Relaxed structures from a DFT study of Ru(Me-amd)2(CO)2 adsorbed on Ru(10-15)

They can include metastable forms and reference structures, such as a clean host or a free molecule. Learned potentials proposed many of the starting structures, and made any amorphous part.

A slab (C10H18N4O2Ru101), relaxed in rev-vdW-DF2 with the first 50 atoms held:
135
Lattice="14.2115 0 0 -6.4626 11.9131 0 0 0 25" pbc="T T F"
Ru 7.378 0.919 6
Ru 6.086 3.301 6
Ru 4.793 5.684 6
Ru 3.501 8.067 6
Ru 2.208 10.449 6
Ru 0.273 0.148 6.134
Ru -1.02 2.53 6.134
Ru -2.312 4.913 6.134
Ru -3.605 7.296 6.134
Ru -4.897 9.678 6.134
Ru 4.793 1.058 6.803
Ru 3.501 3.441 6.803
Ru 2.208 5.824 6.803
Ru 0.916 8.206 6.803
Ru -0.377 10.589 6.803
Ru 11.899 0.287 6.937
Ru 10.607 2.67 6.937
Ru 9.314 5.053 6.937
Ru 8.022 7.435 6.937
Ru 6.729 9.818 6.937
Ru 2.208 1.198 7.607
Ru 0.916 3.581 7.607
Ru -0.377 5.963 7.607
Ru -1.669 8.346 7.607
Ru -2.962 10.729 7.607
Ru 9.314 0.427 7.741
Ru 8.022 2.81 7.741
Ru 6.729 5.192 7.741
Ru 5.437 7.575 7.741
Ru 4.144 9.957 7.741
Ru -0.377 1.338 8.411
Ru -1.669 3.72 8.411
Ru -2.962 6.103 8.411
Ru -4.254 8.485 8.411
Ru -5.547 10.868 8.411
Ru 6.729 0.567 8.544
Ru 5.437 2.949 8.544
Ru 4.144 5.332 8.544
Ru 2.852 7.714 8.544
Ru 1.559 10.097 8.544
Ru 11.25 1.477 9.214
Ru 9.957 3.86 9.214
Ru 8.665 6.242 9.214
Ru 7.372 8.625 9.214
Ru 6.08 11.008 9.214
Ru 4.144 0.706 9.348
Ru 2.852 3.089 9.348
Ru 1.559 5.471 9.348
Ru 0.267 7.854 9.348
Ru -1.026 10.237 9.348
Ru 8.672 1.622 10.022
Ru 7.373 3.994 9.986
Ru 6.077 6.386 10.008
Ru 4.796 8.773 10.005
Ru 3.501 11.149 10.009
Ru 1.577 0.853 10.117
Ru 0.277 3.234 10.119
Ru -1.013 5.614 10.118
Ru -2.313 7.995 10.118
Ru -3.601 10.371 10.126
Ru 6.088 1.762 10.785
Ru 4.783 4.141 10.8
Ru 3.491 6.525 10.796
Ru 2.203 8.906 10.797
Ru 0.917 11.291 10.798
Ru 13.178 0.972 10.935
Ru 11.879 3.361 10.942
Ru 10.595 5.761 10.932
Ru 9.295 8.121 10.931
Ru 8.001 10.513 10.931
Ru 3.474 1.899 11.645
Ru -1.716 11.404 11.637
Ru 10.605 1.12 11.701
Ru 9.291 3.51 11.722
Ru 2.192 4.262 11.662
Ru 7.998 5.89 11.686
Ru 0.892 6.641 11.651
Ru 6.705 8.272 11.726
Ru -0.409 9.034 11.663
Ru 5.411 10.646 11.75
Ru 0.873 2.018 12.336
Ru -0.431 4.401 12.344
Ru -1.677 6.785 12.328
Ru -4.303 11.543 12.335
Ru -3.016 9.143 12.351
Ru 8.006 1.253 12.527
Ru 6.731 3.66 12.53
Ru 5.379 6.05 12.454
Ru 4.097 8.401 12.472
Ru 2.807 10.748 12.47
Ru 12.627 2.183 13.094
Ru 11.297 4.59 13.134
Ru 8.692 9.362 13.083
Ru 7.413 11.726 13.09
Ru 5.45 1.36 13.22
Ru 2.889 6.217 13.229
Ru 9.929 6.891 13.165
Ru 1.61 8.57 13.233
Ru 0.285 10.902 13.232
Ru 4.179 3.841 13.272
H 10.527 1.698 14.32
C 6.553 4.104 14.468
N 8.455 1.692 14.644
Ru 8.505 4.022 14.709
N 8.923 6.116 14.822
H 9.919 0.175 15.011
C 9.809 1.275 15.047
H 7.039 7.004 15.01
N 6.219 1.159 15.105
O 5.493 4.253 15.089
N 10.692 4.67 15.069
C 10.29 6.049 15.16
H 4.184 0.82 15.453
C 7.47 1.224 15.514
C 8.005 7.008 15.535
H 8.38 8.048 15.553
H 11.812 3.1 15.893
C 5.123 0.841 16.029
H 10.08 1.641 16.05
H -3.64 7.986 16.049
C 11.559 4.143 16.127
H -2.202 6.956 16.068
H -1.707 4.705 16.191
C -3.294 6.953 16.183
C 8.231 3.98 16.535
H -1.214 11.765 16.497
H 7.861 6.661 16.573
H 5.028 1.619 16.803
H 1.842 11.664 16.825
C 7.848 0.753 16.893
H 11.051 4.174 17.107
H -3.539 6.629 17.212
H 8.581 1.416 17.366
H 6.977 0.689 17.551
O 7.966 3.962 17.672

A slab (C10H18N4O2Ru101), relaxed in rev-vdW-DF2 with the first 50 atoms held:
135
Lattice="14.2115 0 0 -6.4626 11.9131 0 0 0 25" pbc="T T F"
Ru 7.378 0.919 6
Ru 6.086 3.301 6
Ru 4.793 5.684 6
Ru 3.501 8.067 6
Ru 2.208 10.449 6
Ru 0.273 0.148 6.134
Ru -1.02 2.53 6.134
Ru -2.312 4.913 6.134
Ru -3.605 7.296 6.134
Ru -4.897 9.678 6.134
Ru 4.793 1.058 6.803
Ru 3.501 3.441 6.803
Ru 2.208 5.824 6.803
Ru 0.916 8.206 6.803
Ru -0.377 10.589 6.803
Ru 11.899 0.287 6.937
Ru 10.607 2.67 6.937
Ru 9.314 5.053 6.937
Ru 8.022 7.435 6.937
Ru 6.729 9.818 6.937
Ru 2.208 1.198 7.607
Ru 0.916 3.581 7.607
Ru -0.377 5.963 7.607
Ru -1.669 8.346 7.607
Ru -2.962 10.729 7.607
Ru 9.314 0.427 7.741
Ru 8.022 2.81 7.741
Ru 6.729 5.192 7.741
Ru 5.437 7.575 7.741
Ru 4.144 9.957 7.741
Ru -0.377 1.338 8.411
Ru -1.669 3.72 8.411
Ru -2.962 6.103 8.411
Ru -4.254 8.485 8.411
Ru -5.547 10.868 8.411
Ru 6.729 0.567 8.544
Ru 5.437 2.949 8.544
Ru 4.144 5.332 8.544
Ru 2.852 7.714 8.544
Ru 1.559 10.097 8.544
Ru 11.25 1.477 9.214
Ru 9.957 3.86 9.214
Ru 8.665 6.242 9.214
Ru 7.372 8.625 9.214
Ru 6.08 11.008 9.214
Ru 4.144 0.706 9.348
Ru 2.852 3.089 9.348
Ru 1.559 5.471 9.348
Ru 0.267 7.854 9.348
Ru -1.026 10.237 9.348
Ru 8.674 1.624 10.02
Ru 7.376 3.999 10.016
Ru 6.083 6.39 10.006
Ru 4.797 8.773 10.008
Ru 3.507 11.149 10.025
Ru 1.561 0.844 10.109
Ru 0.276 3.228 10.121
Ru -1.011 5.609 10.12
Ru -2.309 7.994 10.131
Ru -3.589 10.366 10.123
Ru 6.07 1.742 10.797
Ru 4.782 4.137 10.797
Ru 3.495 6.527 10.796
Ru 2.205 8.908 10.792
Ru 0.905 11.284 10.773
Ru 13.162 0.977 10.936
Ru 11.872 3.352 10.939
Ru 10.579 5.728 10.929
Ru 9.311 8.132 10.918
Ru 8.002 10.535 10.91
Ru 3.457 1.886 11.617
Ru -0.39 9.052 11.635
Ru -1.692 11.428 11.641
Ru 9.278 3.494 11.746
Ru 2.174 4.266 11.654
Ru 7.976 5.873 11.728
Ru 0.882 6.655 11.655
Ru 6.71 8.272 11.729
Ru 10.575 1.112 11.751
Ru 5.426 10.652 11.755
Ru 0.862 2.029 12.322
Ru -0.425 4.384 12.336
Ru -1.69 6.728 12.318
Ru -2.956 9.085 12.429
Ru -4.287 11.552 12.379
Ru 8.002 1.239 12.465
Ru 6.659 3.606 12.481
Ru 5.379 6.007 12.473
Ru 4.099 8.396 12.472
Ru 2.765 10.777 12.49
Ru 12.571 2.207 13.09
Ru 11.296 4.555 13.088
Ru 9.933 6.91 13.124
Ru 8.654 9.279 13.077
Ru 7.398 11.72 13.134
Ru 4.177 3.859 13.23
Ru 2.889 6.213 13.228
Ru 1.639 8.573 13.229
Ru 5.452 1.481 13.318
Ru 0.267 10.954 13.318
C -4.514 11.369 14.39
H -0.599 8.888 14.542
N -2.703 8.77 14.556
H -1.22 7.224 14.661
N 9.171 8.198 14.74
Ru -2.656 10.945 14.78
C -3.731 7.872 15.029
C -1.389 8.274 14.997
O -5.583 11.651 14.979
N 4.467 1.005 15.081
H 7.138 8.201 15.224
N -0.252 11.363 15.219
C 5.847 0.842 15.314
H 2.693 2.088 15.293
C 8.082 7.856 15.668
C 3.661 1.987 15.804
H 4.155 2.976 15.836
H 7.996 6.771 15.832
H 7.688 1.655 16.054
H 6.335 2.794 16.076
H -1.294 8.31 16.095
C 6.609 1.746 16.244
H -2.551 6.436 16.161
H 0.653 9.729 16.186
C -3.465 7.031 16.258
H 9.921 6.33 16.421
C 0.463 10.794 16.368
H 1.439 11.284 16.516
H 8.239 8.369 16.631
C -3.015 10.713 16.57
H 3.479 1.65 16.84
H -3.373 7.669 17.157
H 6.417 1.497 17.304
H -0.133 10.895 17.293
O -3.333 10.521 17.677

A slab (C10H18N4O2Ru101), relaxed in rev-vdW-DF2 with the first 50 atoms held:
135
Lattice="14.2115 0 0 -6.4626 11.9131 0 0 0 25" pbc="T T F"
Ru 7.378 0.919 6
Ru 6.086 3.301 6
Ru 4.793 5.684 6
Ru 3.501 8.067 6
Ru 2.208 10.449 6
Ru 0.273 0.148 6.134
Ru -1.02 2.53 6.134
Ru -2.312 4.913 6.134
Ru -3.605 7.296 6.134
Ru -4.897 9.678 6.134
Ru 4.793 1.058 6.803
Ru 3.501 3.441 6.803
Ru 2.208 5.824 6.803
Ru 0.916 8.206 6.803
Ru -0.377 10.589 6.803
Ru 11.899 0.287 6.937
Ru 10.607 2.67 6.937
Ru 9.314 5.053 6.937
Ru 8.022 7.435 6.937
Ru 6.729 9.818 6.937
Ru 2.208 1.198 7.607
Ru 0.916 3.581 7.607
Ru -0.377 5.963 7.607
Ru -1.669 8.346 7.607
Ru -2.962 10.729 7.607
Ru 9.314 0.427 7.741
Ru 8.022 2.81 7.741
Ru 6.729 5.192 7.741
Ru 5.437 7.575 7.741
Ru 4.144 9.957 7.741
Ru -0.377 1.338 8.411
Ru -1.669 3.72 8.411
Ru -2.962 6.103 8.411
Ru -4.254 8.485 8.411
Ru -5.547 10.868 8.411
Ru 6.729 0.567 8.544
Ru 5.437 2.949 8.544
Ru 4.144 5.332 8.544
Ru 2.852 7.714 8.544
Ru 1.559 10.097 8.544
Ru 11.25 1.477 9.214
Ru 9.957 3.86 9.214
Ru 8.665 6.242 9.214
Ru 7.372 8.625 9.214
Ru 6.08 11.008 9.214
Ru 4.144 0.706 9.348
Ru 2.852 3.089 9.348
Ru 1.559 5.471 9.348
Ru 0.267 7.854 9.348
Ru -1.026 10.237 9.348
Ru 8.666 1.621 10.009
Ru 7.382 3.999 10.01
Ru 6.092 6.386 10.008
Ru 4.79 8.763 10.006
Ru 3.498 11.145 10.02
Ru 1.579 0.843 10.117
Ru 0.269 3.246 10.122
Ru -1.019 5.611 10.129
Ru -2.308 7.99 10.126
Ru -3.604 10.381 10.116
Ru 6.076 1.76 10.79
Ru 4.782 4.144 10.796
Ru 3.494 6.525 10.798
Ru 2.2 8.908 10.804
Ru 0.914 11.292 10.812
Ru 11.884 3.343 10.919
Ru 10.579 5.747 10.917
Ru 9.291 8.129 10.934
Ru 8.001 10.518 10.942
Ru 13.163 0.969 10.954
Ru 3.473 1.887 11.648
Ru 2.182 4.266 11.643
Ru -0.418 9.031 11.639
Ru -1.701 11.401 11.642
Ru 10.608 1.103 11.677
Ru 7.997 5.873 11.745
Ru 0.886 6.643 11.666
Ru 6.704 8.262 11.742
Ru 5.437 10.624 11.698
Ru 9.278 3.489 11.761
Ru 0.918 1.977 12.302
Ru -1.726 6.797 12.331
Ru -3.002 9.163 12.331
Ru -4.314 11.536 12.341
Ru -0.436 4.393 12.395
Ru 6.665 3.654 12.463
Ru 5.387 6.016 12.472
Ru 4.102 8.379 12.469
Ru 7.946 1.292 12.555
Ru 2.849 10.783 12.563
Ru 11.201 4.54 13.092
Ru 9.967 6.991 13.076
Ru 8.712 9.325 13.09
Ru 7.432 11.703 13.14
Ru 5.396 1.449 13.225
Ru 12.587 2.217 13.179
Ru 4.182 3.829 13.228
Ru 2.9 6.195 13.232
Ru 1.592 8.522 13.229
Ru 0.33 10.943 13.276
Ru 10.163 1.293 14.344
H 1.239 2.392 14.375
C 12.096 0.726 14.451
N -0.513 3.601 14.538
N 8.101 1.155 14.63
N 2.941 11.223 14.621
C 1.551 11.625 14.913
N -2.4 4.862 15.011
C 0.729 3.057 15.104
O 6.327 11.816 15.062
H 7.569 3.1 15.197
H 4.595 10.058 15.167
H 1.461 3.848 15.345
H 6.258 1.901 15.417
C -1.231 4.402 15.405
H 10.029 5.891 15.37
C 7.36 2.066 15.501
C 3.586 10.278 15.536
H 3.023 9.327 15.577
C 10.998 5.713 15.874
C 10.472 2.072 15.999
H 0.532 2.43 15.989
H -2.738 6.691 16.052
C 0.988 11.223 16.26
H 0.975 10.13 16.355
H -0.048 11.573 16.365
H 7.639 1.926 16.559
H 0.323 5.252 16.612
H 3.66 10.704 16.551
C -0.65 4.752 16.744
H 10.774 5.222 16.834
O 10.74 2.589 17.014
H 1.581 11.635 17.099
H -0.477 3.849 17.348
H -1.305 5.42 17.308

A slab (C10H18N4O2Ru101), relaxed in rev-vdW-DF2 with the first 50 atoms held:
135
Lattice="14.2115 0 0 -6.4626 11.9131 0 0 0 25" pbc="T T F"
Ru 7.378 0.919 6
Ru 6.086 3.301 6
Ru 4.793 5.684 6
Ru 3.501 8.067 6
Ru 2.208 10.449 6
Ru 0.273 0.148 6.134
Ru -1.02 2.53 6.134
Ru -2.312 4.913 6.134
Ru -3.605 7.296 6.134
Ru -4.897 9.678 6.134
Ru 4.793 1.058 6.803
Ru 3.501 3.441 6.803
Ru 2.208 5.824 6.803
Ru 0.916 8.206 6.803
Ru -0.377 10.589 6.803
Ru 11.899 0.287 6.937
Ru 10.607 2.67 6.937
Ru 9.314 5.053 6.937
Ru 8.022 7.435 6.937
Ru 6.729 9.818 6.937
Ru 2.208 1.198 7.607
Ru 0.916 3.581 7.607
Ru -0.377 5.963 7.607
Ru -1.669 8.346 7.607
Ru -2.962 10.729 7.607
Ru 9.314 0.427 7.741
Ru 8.022 2.81 7.741
Ru 6.729 5.192 7.741
Ru 5.437 7.575 7.741
Ru 4.144 9.957 7.741
Ru -0.377 1.338 8.411
Ru -1.669 3.72 8.411
Ru -2.962 6.103 8.411
Ru -4.254 8.485 8.411
Ru -5.547 10.868 8.411
Ru 6.729 0.567 8.544
Ru 5.437 2.949 8.544
Ru 4.144 5.332 8.544
Ru 2.852 7.714 8.544
Ru 1.559 10.097 8.544
Ru 11.25 1.477 9.214
Ru 9.957 3.86 9.214
Ru 8.665 6.242 9.214
Ru 7.372 8.625 9.214
Ru 6.08 11.008 9.214
Ru 4.144 0.706 9.348
Ru 2.852 3.089 9.348
Ru 1.559 5.471 9.348
Ru 0.267 7.854 9.348
Ru -1.026 10.237 9.348
Ru 8.667 1.615 9.999
Ru 7.375 4.005 9.999
Ru 6.088 6.387 10.014
Ru 4.8 8.77 10.018
Ru 3.506 11.15 10.006
Ru 1.569 0.853 10.123
Ru 0.267 3.231 10.124
Ru -2.31 7.984 10.144
Ru -3.599 10.376 10.118
Ru -1.021 5.617 10.156
Ru 6.08 1.756 10.797
Ru 4.79 4.138 10.793
Ru 3.481 6.516 10.805
Ru 2.197 8.905 10.794
Ru 0.906 11.286 10.795
Ru 13.171 0.982 10.931
Ru 11.892 3.361 10.918
Ru 10.594 5.742 10.927
Ru 9.281 8.14 10.91
Ru 7.995 10.509 10.938
Ru 3.471 1.881 11.647
Ru 2.197 4.269 11.615
Ru 0.901 6.663 11.624
Ru -0.405 9.03 11.641
Ru 10.576 1.112 11.72
Ru 9.259 3.482 11.723
Ru 8.001 5.876 11.736
Ru 6.704 8.258 11.746
Ru 5.412 10.655 11.743
Ru -1.7 11.41 11.65
Ru 0.905 2 12.335
Ru -3.022 9.193 12.325
Ru -4.297 11.551 12.329
Ru 7.964 1.234 12.47
Ru 6.676 3.626 12.469
Ru -0.354 4.446 12.466
Ru 5.377 6.007 12.476
Ru -1.775 6.783 12.465
Ru 4.089 8.376 12.473
Ru 2.802 10.774 12.469
Ru 12.544 2.169 13.129
Ru 11.186 4.466 13.082
Ru 9.902 6.942 13.088
Ru 8.69 9.377 13.076
Ru 7.43 11.714 13.082
Ru 5.483 1.427 13.233
Ru 4.216 3.788 13.226
Ru 1.617 8.616 13.236
Ru 0.314 10.972 13.228
Ru 2.922 6.166 13.277
C 0.511 4.886 14.299
H 0.486 7.36 14.429
O 1.638 5.255 14.674
N -1.533 6.925 14.724
C 11.498 2.433 15.044
N 10.878 3.718 14.975
N -1.326 2.619 15.135
H 8.83 3.168 15.118
Ru -1.246 4.697 15.076
N -3.844 7.108 15.077
C -0.322 7.659 15.134
H -0.486 8.751 15.096
H 9.815 1.105 15.186
H 9.195 4.869 15.434
H 8.296 7.188 15.38
H 11.372 0.339 15.513
C -2.62 7.218 15.544
C 9.56 3.851 15.591
C 10.794 1.261 15.66
H 13.567 0.702 15.767
H 0.566 2.015 15.767
C 9.218 7.395 15.943
C -0.485 1.775 15.976
H 0.057 7.369 16.125
H 9.205 8.456 16.248
H 10.641 1.417 16.745
H 9.611 3.638 16.673
H 9.214 6.765 16.848
C -0.758 4.893 16.868
C -2.401 7.756 16.934
H -2.424 8.86 16.902
H -0.697 1.97 17.043
H -1.446 7.449 17.364
H -3.197 7.431 17.613
O -0.379 5.002 17.968
